Relaxed surfaces of Nb4Hf4Sr2Ba4O19 (I4/mmm)

Miller indices refer to the conventional cell with roughly a = 4.2 Å, c = 54.6 Å. A slab's termination, or an adsorbate's site, needn't be the most stable one. Unless it was free, the lattice is the bulk crystal's, which may come from another functional.

A (001) slab (4 Ba, 4 Hf, 4 Nb, 19 O and 2 Sr atoms), relaxed in r2SCAN:
33
Lattice="4.1654 0 0 0 4.1654 0 0 0 40.5748" pbc="T T F"
O 0 0 7.923
Ba 2.083 2.083 8.041
Hf 0 0 9.96
O 2.083 0 9.987
O 0 2.083 9.987
O 0 0 12.095
Ba 2.083 2.083 12.124
Hf 0 0 14.191
O 2.083 0 14.218
O 0 2.083 14.218
O 0 0 16.228
Sr 2.083 2.083 16.214
O 2.083 0 18.158
O 0 2.083 18.158
Nb 0 0 18.279
Nb 2.083 0 20.287
Nb 0 2.083 20.287
O 2.083 2.083 20.287
Nb 0 0 22.296
O 2.083 0 22.417
O 0 2.083 22.417
O 0 0 24.347
Sr 2.083 2.083 24.361
Hf 0 0 26.384
O 2.083 0 26.356
O 0 2.083 26.356
O 0 0 28.48
Ba 2.083 2.083 28.451
Hf 0 0 30.615
O 2.083 0 30.588
O 0 2.083 30.588
Ba 2.083 2.083 32.534
O 0 0 32.652
